Relaxed surfaces of Hf (P4132)

Miller indices refer to the conventional cell with roughly a = 7.7 Å. A slab's termination, or an adsorbate's site, needn't be the most stable one. Unless it was free, the lattice is the bulk crystal's, which may come from another functional.

A (211) slab (Hf80), relaxed in r2SCAN with the first 29 atoms held:
80
Lattice="10.8373 0 0 0 13.273 0 0 0 27.5493" pbc="T T F"
Hf 9.036 2.765 11.695
Hf 3.617 7.19 11.713
Hf 6.773 7.919 11.97
Hf 2.263 12.343 11.962
Hf 4.572 10.3 12.193
Hf 0.446 4.977 12.477
Hf 9.929 7.919 12.744
Hf 5.419 12.927 12.682
Hf 3.556 4.079 12.779
Hf 8.128 0.069 13.268
Hf 6.312 2.765 13.268
Hf 8.128 5.461 13.268
Hf 1.816 9.402 13.268
Hf 3.556 1.452 13.757
Hf 9.929 10.885 13.792
Hf 5.419 5.876 13.854
Hf 0.446 0.553 14.059
Hf 4.572 8.503 14.343
Hf 2.263 6.46 14.574
Hf 6.773 10.885 14.566
Hf 9.036 2.765 14.841
Hf 3.617 11.614 14.824
Hf 1.355 3.494 15.099
Hf 7.681 7.919 15.09
Hf 9.991 5.876 15.321
Hf 5.865 0.553 15.606
Hf 0 8.503 15.81
Hf 4.51 3.494 15.872
Hf 8.975 12.927 15.908
Hf 3.528 10.529 7.478
Hf 5.52 1.227 7.899
Hf 0.878 9.23 8.004
Hf 4.763 3.991 8.19
Hf 2.523 1.827 8.543
Hf 3.492 7.477 8.659
Hf 8.807 11.543 8.738
Hf 1.225 12.127 8.847
Hf 6.395 6.702 8.95
Hf 9.816 1.411 9.052
Hf 7.502 3.373 9.075
Hf 8.551 8.614 9.306
Hf 5.842 9.752 9.329
Hf 10.793 4.028 9.481
Hf 4.322 12.478 9.696
Hf 2.727 4.541 10.092
Hf 2.714 9.957 10.102
Hf 7.243 0.419 10.256
Hf 0.94 7.165 10.273
Hf 4.632 2.083 10.611
Hf 8.959 5.973 10.62
Hf 10.64 10.014 10.656
Hf 5.826 4.913 11.038
Hf 10.08 12.815 11.162
Hf 1.302 2.034 11.351
Hf 7.709 10.824 11.486
Hf 7.147 4.931 16.447
Hf 0.916 11.736 16.483
Hf 2.786 9.101 16.577
Hf 2.989 0.976 16.666
Hf 4.318 6.434 16.673
Hf 0.039 1.619 16.942
Hf 5.747 9.812 17.092
Hf 8.771 10.179 17.099
Hf 7.642 2.098 17.384
Hf 1.44 6.621 17.645
Hf 9.806 4.176 17.895
Hf 2.28 3.495 18.064
Hf 3.548 11.564 18.053
Hf 6.696 7.214 18.191
Hf 6.819 12.466 18.199
Hf 9.489 7.35 18.253
Hf 0.725 9.538 18.561
Hf 4.923 1.941 18.698
Hf 4.896 4.891 18.829
Hf 9.809 12.233 18.861
Hf 4.014 8.277 19.035
Hf 1.594 0.483 19.117
Hf 7.467 4.161 19.512
Hf 9.415 1.704 19.621
Hf 7.374 9.8 19.556

A (310) slab (Hf100), relaxed in r2SCAN with the first 38 atoms held:
100
Lattice="7.6631 0 0 0 24.233 0 0 0 26.91" pbc="T T F"
Hf 3.505 8.488 11.328
Hf 5.149 20.977 11.582
Hf 1.317 23.854 11.886
Hf 7.337 12.11 12.14
Hf 5.421 3.435 12.347
Hf 0.958 6.871 12.533
Hf 6.346 9.239 12.719
Hf 7.064 15.297 12.719
Hf 4.158 16.35 12.746
Hf 6.705 18.368 12.739
Hf 4.43 11.284 12.794
Hf 6.074 23.827 12.939
Hf 2.242 13.734 12.952
Hf 0.599 2.045 13.097
Hf 0.326 21.211 13.145
Hf 2.515 4.089 13.173
Hf 2.874 19.193 13.152
Hf 3.233 22.264 13.173
Hf 4.789 6.458 13.359
Hf 1.589 9.893 13.545
Hf 3.505 1.218 13.751
Hf 5.149 13.707 14.006
Hf 1.317 16.584 14.309
Hf 7.337 4.84 14.563
Hf 5.421 20.398 14.77
Hf 0.958 23.834 14.956
Hf 6.346 1.969 15.142
Hf 7.064 8.027 15.142
Hf 4.43 4.014 15.217
Hf 4.158 9.081 15.169
Hf 6.705 11.098 15.162
Hf 2.242 6.464 15.376
Hf 6.074 16.557 15.362
Hf 0.599 19.008 15.521
Hf 2.874 11.924 15.575
Hf 0.326 13.941 15.569
Hf 3.233 14.994 15.596
Hf 2.515 21.052 15.596
Hf 3.233 1.204 7.681
Hf 5.618 17.511 7.679
Hf 0.824 16.021 7.892
Hf 6.762 5.633 8.038
Hf 5.858 24.226 7.991
Hf 2.316 3.999 8.283
Hf 6.556 8.602 8.291
Hf 6.091 14.34 8.342
Hf 4.087 6.921 8.367
Hf 2.767 9.716 8.38
Hf 3.166 12.92 8.354
Hf 2.231 18.663 8.356
Hf 1.637 22.897 8.41
Hf 0.339 11.584 8.579
Hf 4.515 21.177 8.622
Hf 0.597 1.615 8.696
Hf 5.279 3.174 8.832
Hf 3.508 15.905 9.147
Hf 1.297 6.807 9.446
Hf 7.195 19.427 9.658
Hf 5.311 10.8 9.938
Hf 0.989 14.169 10.15
Hf 6.937 22.613 10.144
Hf 6.59 16.545 10.171
Hf 4.377 18.578 10.189
Hf 3.987 23.57 10.293
Hf 2.159 20.909 10.514
Hf 0.301 4.149 10.586
Hf 3.66 5.183 10.619
Hf 0.628 9.368 10.648
Hf 6.343 1.272 10.677
Hf 2.881 2.235 10.658
Hf 6.169 6.816 10.683
Hf 2.492 11.472 10.683
Hf 4.773 13.747 10.942
Hf 1.61 17.34 11.115
Hf 4.859 23.416 15.819
Hf 1.602 2.619 15.978
Hf 3.567 18.198 16.133
Hf 5.176 6.408 16.514
Hf 1.346 9.509 16.638
Hf 7.315 21.768 16.955
Hf 5.289 13.039 17.122
Hf 1.144 16.671 17.347
Hf 4.218 1.865 17.422
Hf 7.306 0.734 17.506
Hf 6.891 3.786 17.493
Hf 5.937 9.321 17.589
Hf 6.382 18.702 17.593
Hf 4.455 21.075 17.613
Hf 2.39 23.551 17.671
Hf 2.773 4.695 17.782
Hf 0.346 6.639 17.754
Hf 4.762 16.022 17.944
Hf 3.186 7.754 18.03
Hf 2.432 13.661 18.021
Hf 0.204 11.778 18.066
Hf 1.734 19.542 18.161
Hf 3.434 10.857 18.408
Hf 7.319 14.504 18.623
Hf 5.127 23.589 18.776
Hf 1.654 2.225 18.94

A (221) slab (Hf80), relaxed in r2SCAN with the first 35 atoms held:
80
Lattice="10.8373 0 0 5.4187 16.256 0 0 0 24.7058" pbc="T T F"
Hf 5.865 0.898 10.806
Hf 15.348 13.706 11.023
Hf 2.709 1.75 11.172
Hf 2.263 4.808 11.241
Hf 12.192 10.232 11.248
Hf 3.556 7.789 11.332
Hf 10.837 2.427 11.411
Hf 9.036 14.896 11.444
Hf 5.419 5.701 11.491
Hf 9.036 9.488 11.458
Hf 7.235 12.192 11.451
Hf 8.975 0.339 11.571
Hf 7.681 3.32 11.662
Hf 8.128 6.378 11.731
Hf 12.192 14.152 11.655
Hf 4.51 10.678 11.879
Hf 11.284 7.23 12.097
Hf 4.572 3.274 12.609
Hf 6.312 15.804 12.728
Hf 9.991 12.079 12.848
Hf 5.865 8.123 13.36
Hf 9.929 4.674 13.578
Hf 13.547 8.975 13.726
Hf 6.773 1.201 13.802
Hf 13.1 12.033 13.795
Hf 14.393 15.014 13.886
Hf 3.617 0.457 14.013
Hf 1.816 3.161 14.006
Hf 3.617 5.865 13.999
Hf 10.837 9.652 13.966
Hf 5.419 12.926 14.046
Hf 8.975 7.563 14.125
Hf 6.773 5.121 14.209
Hf 7.681 10.545 14.216
Hf 8.128 13.603 14.285
Hf 9.881 5.019 7.479
Hf 6.374 1.559 7.928
Hf 4.776 13.953 7.961
Hf 8.085 10.39 8.558
Hf 3.65 0.707 8.732
Hf 4.474 6.508 8.732
Hf 10.92 9.65 8.74
Hf 1.371 3.338 8.813
Hf 8.904 7.482 8.938
Hf 7.604 13.824 8.888
Hf 10.832 14.801 8.939
Hf 9.084 2.327 8.982
Hf 7.228 4.831 8.971
Hf 3.277 9.363 9.017
Hf 5.469 11.473 9.13
Hf 12.121 6.767 9.157
Hf 13.554 15.454 9.176
Hf 13.228 12.382 9.251
Hf 4.512 3.483 9.461
Hf 5.901 16.254 9.634
Hf 9.921 12.24 10.032
Hf 10.002 4.887 10.205
Hf 6.259 8.589 10.282
Hf 10.039 1.6 14.271
Hf 11.333 14.494 14.72
Hf 11.707 6.778 15.154
Hf 4.64 10.459 15.249
Hf 4.513 3.197 15.444
Hf 5.883 15.337 15.793
Hf 9.91 11.87 15.99
Hf 7.668 3.145 16.06
Hf 3.841 7.65 16.244
Hf 14.26 13.266 16.248
Hf 8.452 0.341 16.293
Hf 6.884 8.463 16.301
Hf 12.64 10.354 16.272
Hf 5.488 0.676 16.445
Hf 8.871 5.901 16.375
Hf 10.587 3.308 16.519
Hf 2.254 1.575 16.557
Hf 6.801 12.203 16.58
Hf 8.834 14.871 16.632
Hf 2.398 4.726 16.68
Hf 9.969 8.835 16.726
Hf 5.869 5.554 16.971

A (100) slab (Hf40), relaxed in r2SCAN with the first 17 atoms held:
40
Lattice="7.6631 0 0 0 7.6631 0 0 0 29.9672" pbc="T T F"
Hf 5.149 5.149 11.691
Hf 0.326 6.705 11.963
Hf 7.337 2.874 12.616
Hf 2.515 1.317 12.888
Hf 5.421 0.326 13.247
Hf 4.43 3.233 13.606
Hf 2.874 6.074 13.879
Hf 6.705 5.421 14.532
Hf 0.599 0.599 14.804
Hf 1.589 3.505 15.163
Hf 6.346 2.515 15.522
Hf 3.505 0.958 15.795
Hf 4.158 4.789 16.447
Hf 1.317 6.346 16.72
Hf 6.074 7.337 17.079
Hf 7.064 4.43 17.438
Hf 0.958 1.589 17.71
Hf 6.463 2.092 8.011
Hf 3.469 0.731 8.223
Hf 2.118 3.878 8.49
Hf 4.866 5.265 8.605
Hf 0.522 6.734 8.619
Hf 7.217 4.181 9.904
Hf 1.038 1.562 10.031
Hf 5.822 0.074 10.107
Hf 4.422 2.627 10.286
Hf 2.922 6.759 10.491
Hf 2.125 4.133 11.569
Hf 4.82 2.184 18.502
Hf 3.32 7.008 18.632
Hf 2.222 4.145 18.982
Hf 5.119 4.99 19.559
Hf 0.348 6.743 19.557
Hf 7.355 2.68 20.264
Hf 2.495 1.376 20.451
Hf 5.409 0.136 20.847
Hf 2.652 5.969 21.399
Hf 4.775 2.983 21.564
Hf 7.079 5.319 21.894
Hf 0.42 0.345 22.235

A (311) slab (Hf100), relaxed in r2SCAN with the first 35 atoms held:
100
Lattice="10.8373 0 0 5.4187 17.9717 0 0 0 26.2604" pbc="T T F"
Hf 3.617 5.992 11.041
Hf 5.419 13.581 11.399
Hf 12.654 17.155 11.435
Hf 10.837 2.757 11.471
Hf 9.036 10.346 11.829
Hf 2.709 3.063 12.121
Hf 4.51 0.552 12.21
Hf 5.865 8.034 12.197
Hf 12.192 11.019 12.21
Hf 13.1 14.031 12.21
Hf 8.975 7.097 12.338
Hf 15.409 16.083 12.338
Hf 11.73 5.718 12.59
Hf 8.975 4.34 12.843
Hf 9.991 13.326 12.843
Hf 1.355 0.418 12.971
Hf 5.865 3.402 12.984
Hf 4.51 10.884 12.971
Hf 7.681 15.377 12.971
Hf 2.709 8.373 13.06
Hf 9.036 1.091 13.352
Hf 10.837 8.68 13.709
Hf 7.235 12.253 13.746
Hf 10.837 15.827 13.782
Hf 3.617 5.444 14.139
Hf 13.547 16.133 14.432
Hf 11.284 3.133 14.507
Hf 6.773 6.118 14.52
Hf 7.681 9.13 14.52
Hf 4.51 13.623 14.52
Hf 3.556 2.195 14.648
Hf 9.991 11.181 14.648
Hf 6.312 0.817 14.901
Hf 4.572 8.424 15.154
Hf 8.975 17.41 15.154
Hf 13.287 12.969 7.465
Hf 6.651 2.823 7.749
Hf 7.768 5.49 7.833
Hf 10.448 7.783 7.775
Hf 4.348 10.407 7.785
Hf 8.795 16.631 7.915
Hf 5.517 17.243 7.891
Hf 9.444 13.797 8.003
Hf 4.603 5.145 8.229
Hf 8.011 0.313 8.321
Hf 11.731 15.615 8.271
Hf 9.65 2.775 8.43
Hf 5.853 13.37 8.387
Hf 12.297 10.246 8.45
Hf 2.385 7.249 8.596
Hf 9.235 10.681 8.855
Hf 5.282 0.372 9.228
Hf 5.46 7.634 9.199
Hf 1.85 4.109 9.277
Hf 14.534 15.283 9.479
Hf 8.275 7.89 9.559
Hf 9.988 5.491 9.927
Hf 14.352 12.149 9.905
Hf 11.352 12.902 9.907
Hf 2.221 0.759 9.954
Hf 6.78 15.804 9.987
Hf 4.668 3.04 10.149
Hf 6.304 10.625 10.222
Hf 9.932 0.292 10.394
Hf 3.592 9.305 10.485
Hf 11.239 8.316 10.612
Hf 8.162 13.134 10.554
Hf 9.94 15.686 10.602
Hf 7.651 2.29 10.653
Hf 6.765 5.331 10.675
Hf 13.184 10.495 15.154
Hf 9.987 5.907 15.331
Hf 12.207 13.443 15.288
Hf 5.919 16.351 15.317
Hf 8.117 3.398 15.398
Hf 8.978 14.059 15.603
Hf 12.624 7.432 15.981
Hf 5.659 11.021 16.024
Hf 5.393 3.834 16.059
Hf 9.278 0.419 16.253
Hf 1.442 1.172 16.614
Hf 9.751 8.612 16.641
Hf 2.133 4.342 16.696
Hf 11.427 16.451 16.824
Hf 14.467 15.241 16.942
Hf 4.51 6.347 17.123
Hf 8.459 11.407 17.236
Hf 6.274 13.94 17.181
Hf 6.641 8.5 17.35
Hf 4.378 1.068 17.426
Hf 10.157 3.453 17.406
Hf 7.823 5.565 17.424
Hf 11.467 11.018 17.37
Hf 14.07 12.398 17.416
Hf 8.397 16.194 17.643
Hf 7.17 1.833 17.694
Hf 3.501 9.294 17.713
Hf 10.758 13.739 17.974
Hf 10.894 6.211 18.126
Hf 5.623 16.943 18.173

A (211) slab (Hf80), relaxed in r2SCAN with the first 29 atoms held:
80
Lattice="10.8373 0 0 0 13.273 0 0 0 27.4518" pbc="T T F"
Hf 9.036 2.765 11.615
Hf 3.617 11.614 11.598
Hf 1.355 3.494 11.873
Hf 7.681 7.919 11.864
Hf 9.991 5.876 12.095
Hf 5.865 0.553 12.38
Hf 4.51 3.494 12.646
Hf 0 8.503 12.584
Hf 8.975 12.927 12.682
Hf 2.709 1.037 13.171
Hf 7.235 4.977 13.171
Hf 2.709 8.918 13.171
Hf 0.893 11.614 13.171
Hf 4.51 6.46 13.695
Hf 8.975 10.3 13.659
Hf 0 1.452 13.757
Hf 5.865 9.402 13.961
Hf 9.991 4.079 14.246
Hf 7.681 2.036 14.477
Hf 1.355 6.46 14.468
Hf 9.036 7.19 14.726
Hf 3.617 11.614 14.743
Hf 2.263 3.494 14.993
Hf 6.773 12.343 15.001
Hf 4.572 1.452 15.224
Hf 0.446 9.402 15.508
Hf 5.419 4.079 15.713
Hf 3.556 8.503 15.81
Hf 9.929 12.343 15.775
Hf 0.098 10.165 7.839
Hf 5.891 5.081 7.989
Hf 10.197 12.96 8.14
Hf 7.924 10.781 8.48
Hf 1.28 2.142 8.575
Hf 9.259 2.863 8.629
Hf 3.622 7.096 8.654
Hf 6.677 7.899 8.872
Hf 4.447 10.27 8.934
Hf 2.081 12.244 8.994
Hf 0.557 5.055 9.282
Hf 5.388 12.865 9.405
Hf 3.417 4.222 9.621
Hf 9.843 8.033 9.639
Hf 8.26 5.385 9.82
Hf 8.125 0.161 10.061
Hf 6.396 2.849 10.061
Hf 1.827 9.309 10.124
Hf 3.518 1.481 10.517
Hf 10.074 10.939 10.541
Hf 5.553 5.814 10.714
Hf 0.431 0.582 10.922
Hf 4.621 8.491 11.102
Hf 6.708 10.914 11.272
Hf 2.277 6.436 11.375
Hf 6.312 7.241 16.338
Hf 8.216 9.894 16.425
Hf 1.763 0.653 16.452
Hf 8.293 4.472 16.589
Hf 9.738 1.894 16.762
Hf 5.413 10.457 16.872
Hf 0.507 4.939 17.019
Hf 3.526 5.8 17.078
Hf 6.662 2.165 17.487
Hf 2.234 11.015 17.475
Hf 9.176 7.152 17.712
Hf 4.596 13.087 17.778
Hf 3.488 2.848 17.896
Hf 1.397 7.856 17.99
Hf 7.671 12.488 17.994
Hf 10.212 10.124 18.447
Hf 6.3 5.336 18.56
Hf 10.615 13.037 18.647
Hf 4.347 7.831 18.827
Hf 7.009 8.838 18.908
Hf 0.704 2.585 19.055
Hf 9.519 4.665 19.309
Hf 2.556 0.258 19.476
Hf 2 5.312 19.485
Hf 8.686 1.768 19.607
Hf 4.346 10.728 19.57

A (110) slab (Hf80), relaxed in r2SCAN:
80
Lattice="7.6631 0 0 0 21.6747 0 0 0 25.8373" pbc="T T F"
Hf 6.311 3.67 7.789
Hf 3.268 4.458 7.789
Hf 4.793 9.702 8.223
Hf 7.307 11.254 8.19
Hf 2.272 18.548 8.19
Hf 4.785 20.101 8.223
Hf 4.189 1.685 8.57
Hf 5.39 6.443 8.57
Hf 4.255 12.907 8.679
Hf 5.324 16.896 8.679
Hf 7.068 0.814 8.779
Hf 2.511 7.314 8.779
Hf 1.348 2.744 9.689
Hf 0.568 5.384 9.689
Hf 2.241 10.528 9.745
Hf 1.129 13.404 9.666
Hf 0.787 16.398 9.666
Hf 7.338 19.275 9.745
Hf 7.31 8.701 9.827
Hf 2.269 21.102 9.827
Hf 5.596 11.107 10.589
Hf 3.983 18.696 10.589
Hf 6.073 3.095 10.671
Hf 3.506 5.033 10.671
Hf 6.093 14.147 10.707
Hf 3.486 15.655 10.707
Hf 4.36 8.33 10.758
Hf 5.219 21.473 10.758
Hf 3.246 12.694 11.478
Hf 6.333 17.109 11.478
Hf 3.299 1.837 11.584
Hf 6.28 6.291 11.584
Hf 0.306 0.859 11.937
Hf 1.609 7.269 11.937
Hf 0.411 11.699 12.064
Hf 1.504 18.104 12.064
Hf 0.958 14.901 12.35
Hf 0.958 4.064 12.417
Hf 6.705 9.048 12.919
Hf 2.874 9.988 12.919
Hf 6.705 19.814 12.919
Hf 2.874 20.754 12.919
Hf 4.789 4.064 13.421
Hf 4.789 14.901 13.487
Hf 5.336 11.699 13.773
Hf 4.243 18.104 13.773
Hf 5.441 0.859 13.901
Hf 4.138 7.269 13.901
Hf 2.448 1.837 14.253
Hf 7.131 6.291 14.253
Hf 2.501 12.694 14.36
Hf 7.078 17.109 14.36
Hf 1.388 8.33 15.079
Hf 7.318 14.147 15.13
Hf 2.261 15.655 15.13
Hf 0.528 21.473 15.079
Hf 7.337 3.095 15.166
Hf 2.241 5.033 15.166
Hf 0.152 11.107 15.249
Hf 1.764 18.696 15.249
Hf 6.101 8.701 16.011
Hf 3.478 21.102 16.011
Hf 4.399 2.744 16.149
Hf 5.18 5.384 16.149
Hf 3.507 10.528 16.092
Hf 6.072 19.275 16.092
Hf 4.619 13.404 16.171
Hf 4.96 16.398 16.171
Hf 6.343 0.814 17.058
Hf 3.236 7.314 17.058
Hf 1.493 12.907 17.158
Hf 0.423 16.896 17.158
Hf 1.558 1.685 17.268
Hf 0.358 6.443 17.268
Hf 0.954 9.702 17.614
Hf 6.103 11.254 17.647
Hf 3.476 18.548 17.647
Hf 0.962 20.101 17.614
Hf 7.1 3.67 18.048
Hf 2.479 4.458 18.048

A (311) slab (Hf100), relaxed in r2SCAN with the first 33 atoms held:
100
Lattice="10.8373 0 0 5.4187 17.9717 0 0 0 26.1952" pbc="T T F"
Hf 2.709 8.373 11.041
Hf 9.036 1.091 11.334
Hf 10.837 8.68 11.691
Hf 7.235 12.253 11.727
Hf 10.837 15.827 11.764
Hf 3.617 5.444 12.121
Hf 13.547 16.133 12.413
Hf 11.284 3.133 12.489
Hf 6.773 6.118 12.502
Hf 7.681 9.13 12.502
Hf 4.51 13.623 12.502
Hf 3.556 2.195 12.63
Hf 9.991 11.181 12.63
Hf 6.312 0.817 12.883
Hf 4.572 8.424 13.135
Hf 8.975 17.41 13.135
Hf 9.929 5.983 13.263
Hf 13.1 10.476 13.263
Hf 12.192 13.488 13.263
Hf 5.865 16.473 13.276
Hf 8.128 3.472 13.352
Hf 9.036 14.161 13.644
Hf 5.419 3.778 14.002
Hf 12.654 7.352 14.038
Hf 5.419 10.926 14.074
Hf 9.036 0.543 14.432
Hf 8.128 11.232 14.724
Hf 1.355 1.216 14.812
Hf 2.263 4.228 14.812
Hf 9.929 8.721 14.812
Hf 11.284 16.203 14.799
Hf 4.572 6.28 14.94
Hf 14.393 15.266 14.94
Hf 7.488 8.199 7.731
Hf 14.464 15.381 7.796
Hf 2.493 0.933 7.989
Hf 5.249 2.422 8.025
Hf 9.682 5.276 8.095
Hf 11.072 12.678 8.129
Hf 14.354 11.989 8.211
Hf 9.775 0.352 8.264
Hf 8.038 13.56 8.317
Hf 6.66 16.301 8.335
Hf 4.072 9.089 8.396
Hf 11.494 8.386 8.76
Hf 9.856 15.787 8.76
Hf 6.739 5.397 8.892
Hf 6.453 10.831 8.867
Hf 7.902 2.532 8.955
Hf 3.672 6.153 9.212
Hf 12.606 17.375 9.397
Hf 10.933 2.759 9.531
Hf 9.271 10.371 9.615
Hf 5.427 13.677 9.614
Hf 3.001 3.113 9.779
Hf 8.911 7.315 9.994
Hf 13.066 13.994 10.105
Hf 12.225 11.004 10.231
Hf 4.473 0.537 10.257
Hf 5.929 8.094 10.276
Hf 15.354 16.317 10.337
Hf 11.697 5.793 10.518
Hf 9.829 13.272 10.628
Hf 9.009 4.507 10.811
Hf 1.394 0.431 10.864
Hf 5.803 3.353 10.938
Hf 4.481 10.933 10.943
Hf 7.729 15.378 10.948
Hf 6.31 13.921 15.211
Hf 7.753 5.576 15.432
Hf 9.985 3.281 15.524
Hf 6.788 8.55 15.547
Hf 14.422 12.473 15.451
Hf 11.32 11.485 15.636
Hf 4.509 0.999 15.676
Hf 8.072 16.454 15.705
Hf 3.523 9.156 15.924
Hf 7.159 2.528 16.221
Hf 10.973 6.044 16.228
Hf 9.169 13.486 16.546
Hf 5.335 17.145 16.489
Hf 12.243 14.156 16.917
Hf 13.001 17.359 16.95
Hf 4.39 3.7 16.968
Hf 6.101 11.707 17.076
Hf 2.84 6.148 17.232
Hf 9.021 10.286 17.207
Hf 11.644 8.986 17.418
Hf 1.246 3.266 17.487
Hf 6.074 6.26 17.634
Hf 8.828 7.414 17.56
Hf 4.36 14.204 17.687
Hf 10.197 16.52 17.689
Hf 2.506 0.473 17.867
Hf 9.4 1.456 17.857
Hf 13.561 11.474 17.859
Hf 8.806 4.355 18
Hf 7.118 14.986 17.997
Hf 5.634 1.29 18.453
Hf 10.859 12.074 18.509

A (310) slab (Hf100), relaxed in r2SCAN with the first 34 atoms held:
100
Lattice="7.6631 0 0 0 24.233 0 0 0 26.8619" pbc="T T F"
Hf 2.242 6.464 11.293
Hf 6.074 16.557 11.28
Hf 0.599 19.008 11.438
Hf 2.874 11.924 11.493
Hf 0.326 13.941 11.486
Hf 3.233 14.994 11.514
Hf 2.515 21.052 11.514
Hf 4.789 23.421 11.699
Hf 1.589 2.623 11.886
Hf 3.505 18.182 12.092
Hf 5.149 6.437 12.347
Hf 1.317 9.314 12.65
Hf 7.337 21.803 12.904
Hf 5.421 13.128 13.111
Hf 0.958 16.564 13.297
Hf 7.064 0.757 13.483
Hf 4.158 1.811 13.51
Hf 6.705 3.828 13.503
Hf 6.346 18.932 13.483
Hf 4.43 20.977 13.558
Hf 6.074 9.287 13.703
Hf 2.242 23.427 13.717
Hf 2.874 4.654 13.916
Hf 0.326 6.671 13.91
Hf 3.233 7.724 13.937
Hf 0.599 11.738 13.861
Hf 2.515 13.782 13.937
Hf 4.789 16.151 14.123
Hf 1.589 19.586 14.309
Hf 3.505 10.912 14.515
Hf 5.149 23.4 14.77
Hf 1.317 2.045 15.073
Hf 7.337 14.533 15.328
Hf 5.421 5.859 15.534
Hf 5.48 20.798 7.719
Hf 1.283 23.644 7.862
Hf 7.241 12.148 8.239
Hf 5.441 3.495 8.457
Hf 6.444 9.35 8.583
Hf 7.051 15.31 8.596
Hf 1.215 7 8.674
Hf 4.254 11.252 8.779
Hf 4.188 16.388 8.864
Hf 6.616 18.331 8.872
Hf 0.625 1.939 8.995
Hf 2.125 13.674 9.045
Hf 6.216 23.71 8.978
Hf 2.447 4.296 9.131
Hf 3.058 19.226 9.163
Hf 0.372 21.162 9.241
Hf 3.466 22.287 9.16
Hf 4.631 6.48 9.34
Hf 1.469 10.027 9.58
Hf 3.478 1.225 9.703
Hf 5.179 13.659 9.995
Hf 1.33 16.597 10.187
Hf 7.322 4.86 10.446
Hf 5.429 20.399 10.682
Hf 1.018 23.841 10.819
Hf 7.062 8.003 10.92
Hf 6.334 1.998 10.976
Hf 4.158 9.088 11.037
Hf 6.659 11.088 11.036
Hf 4.402 3.984 11.118
Hf 0.951 9.278 15.717
Hf 6.975 17.665 15.903
Hf 6.337 11.584 15.981
Hf 4.421 13.661 16.026
Hf 4.109 18.768 15.955
Hf 6.702 20.808 15.995
Hf 6.058 2.109 16.086
Hf 2.25 16.194 16.11
Hf 0.658 4.574 16.293
Hf 2.806 21.647 16.391
Hf 0.301 23.675 16.403
Hf 3.227 0.534 16.525
Hf 4.818 8.909 16.539
Hf 2.805 6.546 16.573
Hf 1.52 12.197 16.714
Hf 3.475 3.648 17.007
Hf 5.064 16.103 17.333
Hf 1.314 19.094 17.354
Hf 7.395 7.204 17.521
Hf 5.277 22.736 17.85
Hf 0.766 2.056 18.06
Hf 4.207 11.49 18.12
Hf 6.214 4.364 18.173
Hf 7.01 10.141 18.334
Hf 6.674 13.354 18.264
Hf 2.279 8.756 18.363
Hf 0.259 16.211 18.383
Hf 5.934 18.994 18.382
Hf 2.654 14.369 18.457
Hf 0.424 21.493 18.644
Hf 5.067 1.567 18.714
Hf 4.736 7.042 18.785
Hf 3.047 17.346 18.835
Hf 2.592 23.402 18.844
Hf 1.689 5.433 18.962
Hf 3.386 20.575 19.144

A (221) slab (Hf80), relaxed in r2SCAN with the first 36 atoms held:
80
Lattice="10.8373 0 0 5.4187 16.256 0 0 0 25.0978" pbc="T T F"
Hf 5.865 15.348 10.686
Hf 9.929 11.899 10.903
Hf 7.681 3.002 11.121
Hf 6.773 8.426 11.128
Hf 13.547 16.2 11.052
Hf 8.975 5.983 11.212
Hf 5.419 0.621 11.292
Hf 3.617 7.681 11.339
Hf 12.654 10.386 11.332
Hf 14.455 13.09 11.324
Hf 10.837 3.895 11.372
Hf 2.263 1.514 11.542
Hf 6.773 12.346 11.535
Hf 8.975 14.788 11.451
Hf 2.709 4.572 11.611
Hf 9.929 8.872 11.76
Hf 5.865 5.424 11.977
Hf 9.991 1.468 12.489
Hf 11.73 13.998 12.609
Hf 4.572 10.273 12.728
Hf 11.284 6.317 13.24
Hf 4.51 2.868 13.458
Hf 8.128 7.169 13.606
Hf 7.681 10.227 13.675
Hf 6.773 15.651 13.683
Hf 5.419 7.846 13.846
Hf 8.975 13.208 13.766
Hf 7.235 1.355 13.886
Hf 9.036 4.059 13.879
Hf 10.837 11.12 13.926
Hf 14.455 14.906 13.893
Hf 3.556 5.757 14.006
Hf 1.355 3.315 14.089
Hf 13.1 8.738 14.096
Hf 13.547 11.797 14.165
Hf 9.929 16.097 14.314
Hf 10.208 12.146 7.839
Hf 6.345 15.958 7.809
Hf 13.521 8.543 8.424
Hf 9.954 4.734 8.602
Hf 14.483 15.161 8.605
Hf 5.504 7.824 8.711
Hf 6.833 1.384 8.752
Hf 13.021 12.015 8.767
Hf 5.413 12.997 8.827
Hf 8.72 7.565 8.879
Hf 3.573 0.43 8.97
Hf 1.777 3.045 8.967
Hf 3.617 5.738 8.952
Hf 10.901 9.665 9.024
Hf 6.882 4.997 9.067
Hf 7.821 10.571 9.138
Hf 8.138 13.626 9.07
Hf 9.929 1.676 9.339
Hf 11.327 14.468 9.524
Hf 4.496 10.444 9.912
Hf 4.627 3.089 10.123
Hf 11.704 6.776 10.129
Hf 5.895 12.641 14.608
Hf 6.297 4.987 15.099
Hf 10.035 8.691 15.137
Hf 9.938 1.331 15.294
Hf 11.261 13.552 15.729
Hf 4.454 10.035 15.872
Hf 2.38 1.198 16.079
Hf 8.825 11.399 16.15
Hf 8.188 14.504 16.115
Hf 5.501 2.106 16.182
Hf 9.112 6.003 16.231
Hf 12.309 6.754 16.159
Hf 7.19 8.577 16.153
Hf 5.36 15.091 16.347
Hf 3.313 4.187 16.351
Hf 10.949 3.927 16.529
Hf 12.245 10.347 16.475
Hf 13.058 15.997 16.453
Hf 4.535 7.015 16.639
Hf 14.238 12.987 16.573
Hf 8.109 3.209 16.807
Hf 10.213 15.922 17.415
